Relaxed structures: P4mm PbTiO3(100) on Cmcm AgCuS(110)

2 cells of PbTiO3(100) on 1 of AgCuS(110), with [010] along [1-10]; the film is strained by −0.1% and −1.9% in the plane and +1.0% along its normal. The learned potential PET-MAD placed the film on the substrate, for up to three pairs of terminations. DFT then relaxed up to 6 Å on each side of the interface, with the rest of the substrate held and the rest of the film rigid, and the same atoms of each slab alone.

The interface (14 Ag, 14 Cu, 30 O, 10 Pb, 14 S and 10 Ti atoms), relaxed in r2SCAN+rVV10:
92
Lattice="3.8927 0 0 0 8.1124 0 0 0 56" pbc="T T F"
Cu 1.035 6.071 6.684
S 2.981 6.085 7.396
Ag 0.075 0.081 8.182
Ag 0.077 3.973 8.185
S 1.405 2.026 8.722
Cu 2.826 6.08 9.68
Cu 3.361 2.025 9.935
S 0.901 6.085 10.798
Ag 2.067 0.04 11.441
Ag 2.072 4.019 11.444
S 3.329 2.028 12.172
Cu 0.922 6.084 13.043
Cu 1.398 2.028 13.322
S 2.884 6.084 14.191
Ag 0.166 0 14.879
Ag 0.166 4.056 14.879
S 1.341 2.028 15.567
Cu 2.826 6.084 16.437
Cu 3.303 2.028 16.716
S 0.896 6.084 17.586
Ag 2.071 0 18.274
Ag 2.071 4.056 18.274
S 3.245 2.028 18.962
Cu 0.839 6.084 19.832
Cu 1.315 2.028 20.111
S 2.801 6.084 20.981
Ag 0.083 0 21.669
Ag 0.083 4.056 21.669
S 1.258 2.028 22.357
Cu 2.744 6.084 23.227
Cu 3.22 2.028 23.506
S 0.813 6.084 24.376
Ag 2.17 4.188 25.215
Ag 2.104 8.016 25.189
S 3.198 2.026 25.723
Cu 0.505 6.049 26.58
Cu 1.25 2.052 26.755
S 2.557 6.072 27.903
Ag 0.069 8 28.396
Ag 0.043 4.153 28.478
S 1.167 2.018 29
Cu 3.106 1.951 29.964
O 1.197 0.092 31.727
O 3.152 6.147 31.678
O 1.194 4.1 31.782
Ti 1.206 6.446 31.832
O 3.132 2.107 31.884
Ti 1.185 2.324 31.857
Pb 3.145 4.482 33.493
Pb 3.139 0.392 33.733
O 1.189 2.059 33.733
O 1.202 6.194 33.664
O 1.195 0.063 35.657
O 3.14 2.065 35.68
Ti 1.194 2.381 35.679
O 1.194 4.153 35.654
O 3.142 6.142 35.658
Ti 1.196 6.391 35.687
Pb 3.14 0.495 37.621
O 1.196 2.058 37.62
Pb 3.14 4.551 37.621
O 1.196 6.114 37.62
O 1.195 0.067 39.588
O 3.142 2.052 39.586
Ti 1.195 2.365 39.587
O 1.195 4.123 39.588
O 3.142 6.109 39.586
Ti 1.195 6.421 39.587
Pb 3.14 0.495 41.556
O 1.196 2.058 41.555
Pb 3.14 4.551 41.556
O 1.196 6.114 41.555
O 1.195 0.067 43.523
O 3.142 2.052 43.521
Ti 1.195 2.365 43.522
O 1.195 4.123 43.523
O 3.142 6.109 43.521
Ti 1.195 6.421 43.522
Pb 3.147 0.491 45.448
Pb 3.147 4.547 45.448
O 1.193 2.056 45.468
O 1.193 6.112 45.468
O 1.189 0.091 47.466
O 3.14 2.033 47.458
Ti 1.2 2.368 47.482
O 1.189 4.148 47.466
O 3.14 6.09 47.458
Ti 1.2 6.424 47.482
Pb 3.153 0.651 49.334
O 1.193 2.037 49.342
Pb 3.153 4.707 49.334
O 1.193 6.093 49.342

The strained slab of P4mm PbTiO3(100) alone (30 O, 10 Pb and 10 Ti atoms), relaxed in r2SCAN+rVV10:
50
Lattice="3.8927 0 0 0 8.1124 0 0 0 30.72" pbc="T T F"
O 3.147 6.147 6.527
O 1.204 0.107 6.575
O 3.153 2.104 6.632
O 1.202 4.073 6.681
Ti 1.192 6.462 6.718
Ti 1.164 2.255 6.769
Pb 3.13 4.41 8.228
O 1.199 6.236 8.529
Pb 3.127 0.374 8.606
O 1.197 2.058 8.592
O 1.195 0.068 10.525
O 3.14 2.067 10.541
O 1.194 4.153 10.539
Ti 1.19 2.391 10.572
O 3.142 6.16 10.551
Ti 1.187 6.387 10.552
Pb 3.138 0.499 12.494
O 1.194 2.062 12.492
Pb 3.138 4.556 12.494
O 1.194 6.118 12.492
O 1.194 0.071 14.461
O 3.141 2.057 14.459
Ti 1.194 2.369 14.46
O 1.194 4.128 14.461
O 3.141 6.113 14.459
Ti 1.194 6.425 14.46
Pb 3.138 0.499 16.429
O 1.194 2.062 16.428
Pb 3.138 4.556 16.429
O 1.194 6.118 16.428
O 1.194 0.071 18.396
O 3.141 2.057 18.394
Ti 1.194 2.369 18.395
O 1.194 4.128 18.396
O 3.141 6.113 18.394
Ti 1.194 6.425 18.395
Pb 3.145 0.495 20.321
O 1.191 2.06 20.341
Pb 3.145 4.551 20.321
O 1.191 6.116 20.341
O 1.187 0.095 22.338
O 3.138 2.038 22.331
O 1.187 4.152 22.338
O 3.138 6.094 22.331
Ti 1.198 2.372 22.355
Ti 1.198 6.428 22.355
Pb 3.151 0.655 24.207
O 1.192 2.041 24.215
Pb 3.151 4.711 24.207
O 1.192 6.097 24.215

The interface (14 Ag, 14 Cu, 30 O, 10 Pb, 14 S and 10 Ti atoms), relaxed in r2SCAN+rVV10:
92
Lattice="3.8927 0 0 0 8.1124 0 0 0 56" pbc="T T F"
Cu 1.035 6.071 6.625
S 2.981 6.085 7.337
Ag 0.075 0.081 8.123
Ag 0.077 3.973 8.126
S 1.405 2.026 8.663
Cu 2.826 6.08 9.621
Cu 3.361 2.025 9.876
S 0.901 6.085 10.739
Ag 2.067 0.04 11.382
Ag 2.072 4.019 11.385
S 3.329 2.028 12.114
Cu 0.922 6.084 12.984
Cu 1.398 2.028 13.263
S 2.884 6.084 14.133
Ag 0.166 0 14.82
Ag 0.166 4.056 14.82
S 1.341 2.028 15.508
Cu 2.826 6.084 16.378
Cu 3.303 2.028 16.657
S 0.896 6.084 17.527
Ag 2.071 0 18.215
Ag 2.071 4.056 18.215
S 3.245 2.028 18.903
Cu 0.839 6.084 19.773
Cu 1.315 2.028 20.052
S 2.801 6.084 20.922
Ag 0.083 0 21.61
Ag 0.083 4.056 21.61
S 1.258 2.028 22.298
Cu 2.744 6.084 23.168
Cu 3.22 2.028 23.447
S 0.813 6.084 24.317
Ag 2.141 8.004 25.138
Ag 2.2 4.19 25.167
S 3.265 2.022 25.649
Cu 0.462 6.011 26.53
Cu 1.337 2.032 26.717
S 2.493 6.049 27.838
Ag 3.815 8.051 28.222
Ag 3.718 4.032 28.352
S 1.088 2 28.926
Cu 2.979 1.897 29.976
Pb 1.584 4.17 31.659
O 3.509 1.391 31.76
O 3.532 5.537 31.75
Pb 1.45 8.024 31.771
O 1.552 1.414 33.642
Ti 3.484 1.758 33.644
O 3.494 3.537 33.614
Ti 3.509 5.796 33.631
O 3.533 7.589 33.647
O 1.569 5.5 33.652
O 3.506 1.459 35.624
Pb 1.561 3.926 35.639
O 3.512 5.493 35.633
Pb 1.547 7.98 35.634
O 1.561 1.434 37.578
Ti 3.506 1.747 37.578
O 3.507 3.505 37.579
O 1.561 5.49 37.578
Ti 3.506 5.803 37.578
O 3.507 7.561 37.579
O 3.507 1.44 39.546
Pb 1.558 3.933 39.547
O 3.507 5.496 39.546
Pb 1.558 7.989 39.547
O 1.561 1.434 41.513
Ti 3.506 1.747 41.513
O 3.507 3.505 41.514
O 1.561 5.49 41.513
Ti 3.506 5.803 41.513
O 3.507 7.561 41.514
O 3.507 1.44 43.481
Pb 1.558 3.933 43.482
O 3.507 5.496 43.481
Pb 1.558 7.989 43.482
O 1.563 1.453 45.425
Ti 3.498 1.743 45.407
O 3.507 3.513 45.436
O 1.563 5.509 45.425
Ti 3.498 5.799 45.407
O 3.507 7.57 45.436
O 3.509 1.491 47.402
O 3.509 5.548 47.402
Pb 1.552 3.839 47.542
Pb 1.552 7.896 47.542
Ti 3.501 1.73 49.221
Ti 3.501 5.786 49.221
O 3.51 3.507 49.324
O 3.51 7.563 49.324
O 1.565 1.488 49.396
O 1.565 5.544 49.396

The strained slab of P4mm PbTiO3(100) alone (30 O, 10 Pb and 10 Ti atoms), relaxed in r2SCAN+rVV10:
50
Lattice="3.8927 0 0 0 8.1124 0 0 0 30.72" pbc="T T F"
O 3.51 1.431 6.538
O 3.51 5.487 6.538
Pb 1.564 0.033 6.551
Pb 1.564 4.089 6.551
O 1.564 1.422 8.429
Ti 3.51 1.749 8.398
O 3.51 3.537 8.411
O 1.564 5.479 8.429
Ti 3.51 5.805 8.398
O 3.51 7.593 8.411
O 3.51 1.445 10.415
Pb 1.564 3.929 10.437
O 3.51 5.501 10.415
Pb 1.564 7.985 10.437
O 1.565 1.435 12.361
Ti 3.51 1.747 12.362
O 3.511 3.506 12.363
O 1.565 5.491 12.361
Ti 3.51 5.803 12.362
O 3.511 7.562 12.363
O 3.511 1.44 14.33
Pb 1.562 3.934 14.331
O 3.511 5.497 14.33
Pb 1.562 7.99 14.331
O 1.565 1.435 16.296
Ti 3.51 1.747 16.297
O 3.511 3.506 16.298
O 1.565 5.491 16.296
Ti 3.51 5.803 16.297
O 3.511 7.562 16.298
O 3.511 1.44 18.265
Pb 1.562 3.934 18.266
O 3.511 5.497 18.265
Pb 1.562 7.99 18.266
O 1.567 1.454 20.209
Ti 3.502 1.743 20.19
O 3.51 3.514 20.219
O 1.567 5.51 20.209
Ti 3.502 5.8 20.19
O 3.51 7.57 20.219
O 3.513 1.492 22.186
O 3.513 5.548 22.186
Pb 1.556 3.84 22.325
Pb 1.556 7.896 22.325
Ti 3.505 1.73 24.004
Ti 3.505 5.787 24.004
O 3.514 3.508 24.107
O 3.514 7.564 24.107
O 1.569 1.488 24.18
O 1.569 5.545 24.18
